Relaxed surfaces of BaV3O8 (P21/m)

Miller indices refer to the conventional cell with roughly a = 7.4 Å, b = 5.5 Å, c = 8.2 Å, beta = 107.1°. A slab's termination, or an adsorbate's site, needn't be the most stable one. Unless it was free, the lattice is the bulk crystal's, which may come from another functional.

A (10-1) slab with OH added as an adsorbate (8 Ba, 1 H, 65 O and 24 V atoms, net moment 0.9 μB), relaxed in r2SCAN with the first 76 atoms held:
98
Lattice="5.5294 0 0 0 18.6287 0 0 0 30.2881" pbc="T T F"
O 4.147 1.09 5.998
O 4.147 10.405 5.998
V 4.147 1.476 7.524
V 4.147 10.791 7.525
O 4.147 3.248 7.875
O 4.147 12.563 7.875
O 2.795 0.563 8.381
O 5.499 0.563 8.381
O 2.795 9.878 8.381
O 5.499 9.878 8.381
V 1.382 0.782 9.377
V 4.147 4.211 9.367
V 1.382 10.096 9.377
V 4.147 13.526 9.367
O 2.847 5.223 9.541
O 5.447 5.223 9.541
O 2.847 14.538 9.541
O 5.447 14.538 9.541
Ba 4.147 7.625 9.823
Ba 4.147 16.94 9.822
O 1.382 2.217 10.132
O 1.382 11.531 10.133
O 1.382 8.656 10.5
O 1.382 17.971 10.499
O 4.147 3.088 10.73
O 4.147 12.403 10.73
O 4.147 0.371 11.42
O 4.147 9.686 11.419
Ba 1.382 4.377 11.798
Ba 1.382 13.692 11.798
V 4.147 1.882 12.05
V 4.147 11.196 12.049
O 0.006 6.992 12.239
O 2.759 6.992 12.239
V 1.382 8.035 12.183
O 0.006 16.306 12.239
O 2.759 16.306 12.239
V 1.382 17.35 12.183
O 4.147 4.789 12.86
O 4.147 14.104 12.859
O 0.016 2.136 12.994
O 2.748 2.136 12.994
O 0.016 11.45 12.993
O 2.748 11.45 12.993
O 1.382 9.131 13.391
O 1.382 18.446 13.391
V 4.147 6.306 13.463
V 4.147 15.62 13.463
V 1.382 1.76 14.325
V 1.382 11.074 14.325
O 4.147 8.249 14.397
O 4.147 17.563 14.397
O 2.781 5.93 14.795
O 5.513 5.93 14.795
O 2.781 15.244 14.794
O 5.513 15.244 14.794
O 1.382 3.277 14.929
O 1.382 12.591 14.928
O 2.77 1.074 15.55
O 5.524 1.074 15.55
O 2.77 10.389 15.549
O 5.524 10.389 15.549
V 4.147 0.03 15.606
V 4.147 9.345 15.605
V 1.382 6.184 15.739
V 1.382 15.498 15.738
Ba 4.147 3.688 15.99
Ba 4.147 13.003 15.99
O 1.382 7.694 16.369
O 1.382 17.009 16.368
O 1.382 4.977 17.058
O 1.382 14.292 17.058
O 4.147 8.724 17.288
O 4.147 18.038 17.289
O 4.147 5.849 17.655
O 4.147 15.163 17.656
Ba 1.339 0.474 17.934
Ba 1.38 9.77 17.959
O 0.036 12.163 18.227
O 0.062 2.901 18.277
O 2.669 2.876 18.264
V 1.376 3.885 18.444
V 4.148 7.285 18.409
O 2.644 12.218 18.361
V 1.314 13.205 18.436
V 4.164 16.533 18.535
O 0.181 16.763 19.243
O 2.662 17.285 19.263
O 0.035 7.523 19.407
O 2.737 7.525 19.411
O 1.387 4.872 19.937
O 1.201 14.234 19.875
H 3.759 14.428 20.043
O 3.58 15.372 20.128
V 1.696 15.969 20.138
V 1.386 6.63 20.264
O 1.455 16.357 21.634
O 1.383 7.015 21.792

A (10-1) slab with OH added as an adsorbate (8 Ba, 1 H, 65 O and 24 V atoms, net moment 1 μB), relaxed in r2SCAN with the first 76 atoms held:
98
Lattice="5.5294 0 0 0 18.6287 0 0 0 30.2881" pbc="T T F"
O 4.147 1.09 5.998
O 4.147 10.405 5.998
V 4.147 1.476 7.524
V 4.147 10.791 7.525
O 4.147 3.248 7.875
O 4.147 12.563 7.875
O 2.795 0.563 8.381
O 5.499 0.563 8.381
O 2.795 9.878 8.381
O 5.499 9.878 8.381
V 1.382 0.782 9.377
V 4.147 4.211 9.367
V 1.382 10.096 9.377
V 4.147 13.526 9.367
O 2.847 5.223 9.541
O 5.447 5.223 9.541
O 2.847 14.538 9.541
O 5.447 14.538 9.541
Ba 4.147 7.625 9.823
Ba 4.147 16.94 9.822
O 1.382 2.217 10.132
O 1.382 11.531 10.133
O 1.382 8.656 10.5
O 1.382 17.971 10.499
O 4.147 3.088 10.73
O 4.147 12.403 10.73
O 4.147 0.371 11.42
O 4.147 9.686 11.419
Ba 1.382 4.377 11.798
Ba 1.382 13.692 11.798
V 4.147 1.882 12.05
V 4.147 11.196 12.049
O 0.006 6.992 12.239
O 2.759 6.992 12.239
V 1.382 8.035 12.183
O 0.006 16.306 12.239
O 2.759 16.306 12.239
V 1.382 17.35 12.183
O 4.147 4.789 12.86
O 4.147 14.104 12.859
O 0.016 2.136 12.994
O 2.748 2.136 12.994
O 0.016 11.45 12.993
O 2.748 11.45 12.993
O 1.382 9.131 13.391
O 1.382 18.446 13.391
V 4.147 6.306 13.463
V 4.147 15.62 13.463
V 1.382 1.76 14.325
V 1.382 11.074 14.325
O 4.147 8.249 14.397
O 4.147 17.563 14.397
O 2.781 5.93 14.795
O 5.513 5.93 14.795
O 2.781 15.244 14.794
O 5.513 15.244 14.794
O 1.382 3.277 14.929
O 1.382 12.591 14.928
O 2.77 1.074 15.55
O 5.524 1.074 15.55
O 2.77 10.389 15.549
O 5.524 10.389 15.549
V 4.147 0.03 15.606
V 4.147 9.345 15.605
V 1.382 6.184 15.739
V 1.382 15.498 15.738
Ba 4.147 3.688 15.99
Ba 4.147 13.003 15.99
O 1.382 7.694 16.369
O 1.382 17.009 16.368
O 1.382 4.977 17.058
O 1.382 14.292 17.058
O 4.147 8.724 17.288
O 4.147 18.038 17.289
O 4.147 5.849 17.655
O 4.147 15.163 17.656
Ba 1.355 0.378 18.025
Ba 1.382 9.771 17.962
O 0.076 2.836 18.247
O 0.062 12.163 18.242
O 2.678 2.832 18.251
O 2.653 12.189 18.284
V 1.379 3.843 18.416
V 4.146 7.284 18.41
V 1.345 13.195 18.43
V 4.204 16.605 18.415
O 0.074 16.808 19.243
O 0.029 7.5 19.408
O 2.733 7.499 19.407
O 2.764 16.822 19.466
O 1.38 4.812 19.911
O 1.295 14.191 19.898
V 1.381 6.582 20.258
V 1.991 15.663 20.629
O 3.2 15.124 21.474
O 1.382 6.961 21.789
O 0.954 16.457 21.828
H 1.236 16.383 22.746

A (10-1) slab with OH added as an adsorbate (8 Ba, 1 H, 65 O and 24 V atoms, net moment 0.9 μB), relaxed in r2SCAN with the first 76 atoms held:
98
Lattice="5.5294 0 0 0 18.6287 0 0 0 30.2881" pbc="T T F"
O 4.147 1.09 5.998
O 4.147 10.405 5.998
V 4.147 1.476 7.524
V 4.147 10.791 7.525
O 4.147 3.248 7.875
O 4.147 12.563 7.875
O 2.795 0.563 8.381
O 5.499 0.563 8.381
O 2.795 9.878 8.381
O 5.499 9.878 8.381
V 1.382 0.782 9.377
V 4.147 4.211 9.367
V 1.382 10.096 9.377
V 4.147 13.526 9.367
O 2.847 5.223 9.541
O 5.447 5.223 9.541
O 2.847 14.538 9.541
O 5.447 14.538 9.541
Ba 4.147 7.625 9.823
Ba 4.147 16.94 9.822
O 1.382 2.217 10.132
O 1.382 11.531 10.133
O 1.382 8.656 10.5
O 1.382 17.971 10.499
O 4.147 3.088 10.73
O 4.147 12.403 10.73
O 4.147 0.371 11.42
O 4.147 9.686 11.419
Ba 1.382 4.377 11.798
Ba 1.382 13.692 11.798
V 4.147 1.882 12.05
V 4.147 11.196 12.049
O 0.006 6.992 12.239
O 2.759 6.992 12.239
V 1.382 8.035 12.183
O 0.006 16.306 12.239
O 2.759 16.306 12.239
V 1.382 17.35 12.183
O 4.147 4.789 12.86
O 4.147 14.104 12.859
O 0.016 2.136 12.994
O 2.748 2.136 12.994
O 0.016 11.45 12.993
O 2.748 11.45 12.993
O 1.382 9.131 13.391
O 1.382 18.446 13.391
V 4.147 6.306 13.463
V 4.147 15.62 13.463
V 1.382 1.76 14.325
V 1.382 11.074 14.325
O 4.147 8.249 14.397
O 4.147 17.563 14.397
O 2.781 5.93 14.795
O 5.513 5.93 14.795
O 2.781 15.244 14.794
O 5.513 15.244 14.794
O 1.382 3.277 14.929
O 1.382 12.591 14.928
O 2.77 1.074 15.55
O 5.524 1.074 15.55
O 2.77 10.389 15.549
O 5.524 10.389 15.549
V 4.147 0.03 15.606
V 4.147 9.345 15.605
V 1.382 6.184 15.739
V 1.382 15.498 15.738
Ba 4.147 3.688 15.99
Ba 4.147 13.003 15.99
O 1.382 7.694 16.369
O 1.382 17.009 16.368
O 1.382 4.977 17.058
O 1.382 14.292 17.058
O 4.147 8.724 17.288
O 4.147 18.038 17.289
O 4.147 5.849 17.655
O 4.147 15.163 17.656
Ba 1.437 0.48 17.924
Ba 1.386 9.766 17.961
O 2.73 12.15 18.197
O 0.101 2.87 18.263
O 2.709 2.904 18.276
O 0.138 12.193 18.334
V 1.391 3.885 18.443
V 4.146 7.285 18.409
V 1.456 13.188 18.423
V 4.128 16.535 18.522
O 0.162 17.22 19.164
O 2.62 16.763 19.308
O 0.028 7.52 19.411
O 2.731 7.519 19.408
O 1.376 4.864 19.937
O 1.587 14.23 19.866
V 1.046 15.916 20.143
O 4.708 15.313 20.156
V 1.38 6.626 20.268
H 4.259 15.585 20.965
O 1.26 16.319 21.646
O 1.382 7.014 21.795

A (10-1) slab with OH added as an adsorbate (8 Ba, 1 H, 65 O and 24 V atoms, net moment 1 μB), relaxed in r2SCAN with the first 76 atoms held:
98
Lattice="5.5294 0 0 0 18.6287 0 0 0 30.2881" pbc="T T F"
O 4.147 1.09 5.998
O 4.147 10.405 5.998
V 4.147 1.476 7.524
V 4.147 10.791 7.525
O 4.147 3.248 7.875
O 4.147 12.563 7.875
O 2.795 0.563 8.381
O 5.499 0.563 8.381
O 2.795 9.878 8.381
O 5.499 9.878 8.381
V 1.382 0.782 9.377
V 4.147 4.211 9.367
V 1.382 10.096 9.377
V 4.147 13.526 9.367
O 2.847 5.223 9.541
O 5.447 5.223 9.541
O 2.847 14.538 9.541
O 5.447 14.538 9.541
Ba 4.147 7.625 9.823
Ba 4.147 16.94 9.822
O 1.382 2.217 10.132
O 1.382 11.531 10.133
O 1.382 8.656 10.5
O 1.382 17.971 10.499
O 4.147 3.088 10.73
O 4.147 12.403 10.73
O 4.147 0.371 11.42
O 4.147 9.686 11.419
Ba 1.382 4.377 11.798
Ba 1.382 13.692 11.798
V 4.147 1.882 12.05
V 4.147 11.196 12.049
O 0.006 6.992 12.239
O 2.759 6.992 12.239
V 1.382 8.035 12.183
O 0.006 16.306 12.239
O 2.759 16.306 12.239
V 1.382 17.35 12.183
O 4.147 4.789 12.86
O 4.147 14.104 12.859
O 0.016 2.136 12.994
O 2.748 2.136 12.994
O 0.016 11.45 12.993
O 2.748 11.45 12.993
O 1.382 9.131 13.391
O 1.382 18.446 13.391
V 4.147 6.306 13.463
V 4.147 15.62 13.463
V 1.382 1.76 14.325
V 1.382 11.074 14.325
O 4.147 8.249 14.397
O 4.147 17.563 14.397
O 2.781 5.93 14.795
O 5.513 5.93 14.795
O 2.781 15.244 14.794
O 5.513 15.244 14.794
O 1.382 3.277 14.929
O 1.382 12.591 14.928
O 2.77 1.074 15.55
O 5.524 1.074 15.55
O 2.77 10.389 15.549
O 5.524 10.389 15.549
V 4.147 0.03 15.606
V 4.147 9.345 15.605
V 1.382 6.184 15.739
V 1.382 15.498 15.738
Ba 4.147 3.688 15.99
Ba 4.147 13.003 15.99
O 1.382 7.694 16.369
O 1.382 17.009 16.368
O 1.382 4.977 17.058
O 1.382 14.292 17.058
O 4.147 8.724 17.288
O 4.147 18.038 17.289
O 4.147 5.849 17.655
O 4.147 15.163 17.656
Ba 1.278 0.542 17.854
Ba 1.38 9.764 17.965
O 0.036 12.154 18.195
O 0.044 2.926 18.284
O 2.654 2.878 18.272
O 2.63 12.201 18.344
V 4.15 7.286 18.409
V 1.309 13.19 18.429
V 1.37 3.901 18.452
V 4.211 16.488 18.585
O 0.273 16.728 19.174
O 0.036 7.521 19.405
O 2.741 7.525 19.414
O 2.679 17.671 19.461
O 1.391 4.869 19.948
O 1.166 14.217 19.881
O 3.483 15.574 20.004
V 1.74 15.891 20.174
V 1.387 6.636 20.277
H 3.085 17.956 20.291
O 1.477 16.229 21.682
O 1.381 7.033 21.803

A (10-1) slab with OH added as an adsorbate (8 Ba, 1 H, 65 O and 24 V atoms, net moment 1.1 μB), relaxed in r2SCAN with the first 76 atoms held:
98
Lattice="5.5294 0 0 0 18.6287 0 0 0 30.2881" pbc="T T F"
O 4.147 1.09 5.998
O 4.147 10.405 5.998
V 4.147 1.476 7.524
V 4.147 10.791 7.525
O 4.147 3.248 7.875
O 4.147 12.563 7.875
O 2.795 0.563 8.381
O 5.499 0.563 8.381
O 2.795 9.878 8.381
O 5.499 9.878 8.381
V 1.382 0.782 9.377
V 4.147 4.211 9.367
V 1.382 10.096 9.377
V 4.147 13.526 9.367
O 2.847 5.223 9.541
O 5.447 5.223 9.541
O 2.847 14.538 9.541
O 5.447 14.538 9.541
Ba 4.147 7.625 9.823
Ba 4.147 16.94 9.822
O 1.382 2.217 10.132
O 1.382 11.531 10.133
O 1.382 8.656 10.5
O 1.382 17.971 10.499
O 4.147 3.088 10.73
O 4.147 12.403 10.73
O 4.147 0.371 11.42
O 4.147 9.686 11.419
Ba 1.382 4.377 11.798
Ba 1.382 13.692 11.798
V 4.147 1.882 12.05
V 4.147 11.196 12.049
O 0.006 6.992 12.239
O 2.759 6.992 12.239
V 1.382 8.035 12.183
O 0.006 16.306 12.239
O 2.759 16.306 12.239
V 1.382 17.35 12.183
O 4.147 4.789 12.86
O 4.147 14.104 12.859
O 0.016 2.136 12.994
O 2.748 2.136 12.994
O 0.016 11.45 12.993
O 2.748 11.45 12.993
O 1.382 9.131 13.391
O 1.382 18.446 13.391
V 4.147 6.306 13.463
V 4.147 15.62 13.463
V 1.382 1.76 14.325
V 1.382 11.074 14.325
O 4.147 8.249 14.397
O 4.147 17.563 14.397
O 2.781 5.93 14.795
O 5.513 5.93 14.795
O 2.781 15.244 14.794
O 5.513 15.244 14.794
O 1.382 3.277 14.929
O 1.382 12.591 14.928
O 2.77 1.074 15.55
O 5.524 1.074 15.55
O 2.77 10.389 15.549
O 5.524 10.389 15.549
V 4.147 0.03 15.606
V 4.147 9.345 15.605
V 1.382 6.184 15.739
V 1.382 15.498 15.738
Ba 4.147 3.688 15.99
Ba 4.147 13.003 15.99
O 1.382 7.694 16.369
O 1.382 17.009 16.368
O 1.382 4.977 17.058
O 1.382 14.292 17.058
O 4.147 8.724 17.288
O 4.147 18.038 17.289
O 4.147 5.849 17.655
O 4.147 15.163 17.656
Ba 1.4 0.415 17.959
O 0.045 2.719 18.031
Ba 1.343 9.78 17.996
O 2.624 2.824 18.305
O 0.071 12.217 18.281
O 2.679 12.205 18.257
V 1.277 3.778 18.357
V 1.383 13.201 18.442
V 4.157 16.597 18.408
V 4.132 7.247 18.545
O 0.217 7.311 19.272
O 0.05 16.828 19.403
O 2.747 16.833 19.419
O 3.258 8.792 19.499
O 2.998 6.409 19.782
O 0.953 4.529 19.931
O 1.399 14.193 19.942
V 1.348 6.237 20.246
V 1.395 15.94 20.261
H 3.109 8.538 20.417
O 1.198 6.562 21.783
O 1.385 16.306 21.791

A (10-1) slab (8 Ba, 64 O and 24 V atoms), relaxed in HSE06+D4 with the first 76 atoms held:
96
Lattice="5.5294 0 0 0 18.6287 0 0 0 30.2881" pbc="T T F"
O 4.147 1.09 5.998
O 4.147 10.405 5.998
V 4.147 1.476 7.524
V 4.147 10.791 7.525
O 4.147 3.248 7.875
O 4.147 12.563 7.875
O 2.795 0.563 8.381
O 5.499 0.563 8.381
O 2.795 9.878 8.381
O 5.499 9.878 8.381
V 1.382 0.782 9.377
V 4.147 4.211 9.367
V 1.382 10.096 9.377
V 4.147 13.526 9.367
O 2.847 5.223 9.541
O 5.447 5.223 9.541
O 2.847 14.538 9.541
O 5.447 14.538 9.541
Ba 4.147 7.625 9.823
Ba 4.147 16.94 9.822
O 1.382 2.217 10.132
O 1.382 11.531 10.133
O 1.382 8.656 10.5
O 1.382 17.971 10.499
O 4.147 3.088 10.73
O 4.147 12.403 10.73
O 4.147 0.371 11.42
O 4.147 9.686 11.419
Ba 1.382 4.377 11.798
Ba 1.382 13.692 11.798
V 4.147 1.882 12.05
V 4.147 11.196 12.049
O 0.006 6.992 12.239
O 2.759 6.992 12.239
V 1.382 8.035 12.183
O 0.006 16.306 12.239
O 2.759 16.306 12.239
V 1.382 17.35 12.183
O 4.147 4.789 12.86
O 4.147 14.104 12.859
O 0.016 2.136 12.994
O 2.748 2.136 12.994
O 0.016 11.45 12.993
O 2.748 11.45 12.993
O 1.382 9.131 13.391
O 1.382 18.446 13.391
V 4.147 6.306 13.463
V 4.147 15.62 13.463
V 1.382 1.76 14.325
V 1.382 11.074 14.325
O 4.147 8.249 14.397
O 4.147 17.563 14.397
O 2.781 5.93 14.795
O 5.513 5.93 14.795
O 2.781 15.244 14.794
O 5.513 15.244 14.794
O 1.382 3.277 14.929
O 1.382 12.591 14.928
O 2.77 1.074 15.55
O 5.524 1.074 15.55
O 2.77 10.389 15.549
O 5.524 10.389 15.549
V 4.147 0.03 15.606
V 4.147 9.345 15.605
V 1.382 6.184 15.739
V 1.382 15.498 15.738
Ba 4.147 3.688 15.99
Ba 4.147 13.003 15.99
O 1.382 7.694 16.369
O 1.382 17.009 16.368
O 1.382 4.977 17.058
O 1.382 14.292 17.058
O 4.147 8.724 17.288
O 4.147 18.038 17.289
O 4.147 5.849 17.655
O 4.147 15.163 17.656
Ba 1.382 0.431 17.973
Ba 1.382 9.746 17.973
O 0.092 2.818 18.206
O 2.673 2.818 18.206
O 0.092 12.133 18.205
O 2.673 12.133 18.205
V 1.382 3.82 18.39
V 4.147 7.275 18.393
V 1.382 13.134 18.39
V 4.147 16.589 18.393
O 0.02 7.477 19.336
O 2.745 7.477 19.336
O 0.02 16.791 19.336
O 2.745 16.791 19.336
O 1.382 4.736 19.873
O 1.382 14.051 19.872
V 1.382 6.522 20.278
V 1.382 15.837 20.279
O 1.382 6.972 21.773
O 1.382 16.287 21.773

A (10-1) slab with OH added as an adsorbate (8 Ba, 1 H, 65 O and 24 V atoms, net moment 1 μB), relaxed in HSE06+D4 with the first 76 atoms held:
98
Lattice="5.5294 0 0 0 18.6287 0 0 0 30.2881" pbc="T T F"
O 4.147 1.09 5.998
O 4.147 10.405 5.998
V 4.147 1.476 7.524
V 4.147 10.791 7.525
O 4.147 3.248 7.875
O 4.147 12.563 7.875
O 2.795 0.563 8.381
O 5.499 0.563 8.381
O 2.795 9.878 8.381
O 5.499 9.878 8.381
V 1.382 0.782 9.377
V 4.147 4.211 9.367
V 1.382 10.096 9.377
V 4.147 13.526 9.367
O 2.847 5.223 9.541
O 5.447 5.223 9.541
O 2.847 14.538 9.541
O 5.447 14.538 9.541
Ba 4.147 7.625 9.823
Ba 4.147 16.94 9.822
O 1.382 2.217 10.132
O 1.382 11.531 10.133
O 1.382 8.656 10.5
O 1.382 17.971 10.499
O 4.147 3.088 10.73
O 4.147 12.403 10.73
O 4.147 0.371 11.42
O 4.147 9.686 11.419
Ba 1.382 4.377 11.798
Ba 1.382 13.692 11.798
V 4.147 1.882 12.05
V 4.147 11.196 12.049
O 0.006 6.992 12.239
O 2.759 6.992 12.239
V 1.382 8.035 12.183
O 0.006 16.306 12.239
O 2.759 16.306 12.239
V 1.382 17.35 12.183
O 4.147 4.789 12.86
O 4.147 14.104 12.859
O 0.016 2.136 12.994
O 2.748 2.136 12.994
O 0.016 11.45 12.993
O 2.748 11.45 12.993
O 1.382 9.131 13.391
O 1.382 18.446 13.391
V 4.147 6.306 13.463
V 4.147 15.62 13.463
V 1.382 1.76 14.325
V 1.382 11.074 14.325
O 4.147 8.249 14.397
O 4.147 17.563 14.397
O 2.781 5.93 14.795
O 5.513 5.93 14.795
O 2.781 15.244 14.794
O 5.513 15.244 14.794
O 1.382 3.277 14.929
O 1.382 12.591 14.928
O 2.77 1.074 15.55
O 5.524 1.074 15.55
O 2.77 10.389 15.549
O 5.524 10.389 15.549
V 4.147 0.03 15.606
V 4.147 9.345 15.605
V 1.382 6.184 15.739
V 1.382 15.498 15.738
Ba 4.147 3.688 15.99
Ba 4.147 13.003 15.99
O 1.382 7.694 16.369
O 1.382 17.009 16.368
O 1.382 4.977 17.058
O 1.382 14.292 17.058
O 4.147 8.724 17.288
O 4.147 18.038 17.289
O 4.147 5.849 17.655
O 4.147 15.163 17.656
Ba 1.339 0.49 17.906
Ba 1.381 9.737 17.966
O 0.069 2.883 18.235
O 2.658 2.854 18.223
O 0.054 12.171 18.215
O 2.637 12.224 18.34
V 1.376 3.855 18.417
V 4.146 7.276 18.39
V 1.322 13.197 18.413
V 4.158 16.522 18.512
O 0.158 16.746 19.208
O 2.628 17.252 19.192
O 0.018 7.496 19.331
O 2.745 7.497 19.33
O 1.217 14.24 19.843
O 1.389 4.783 19.901
H 3.767 14.458 20.083
O 3.571 15.399 20.108
V 1.688 15.959 20.09
V 1.383 6.56 20.292
O 1.446 16.352 21.564
O 1.383 7.034 21.78
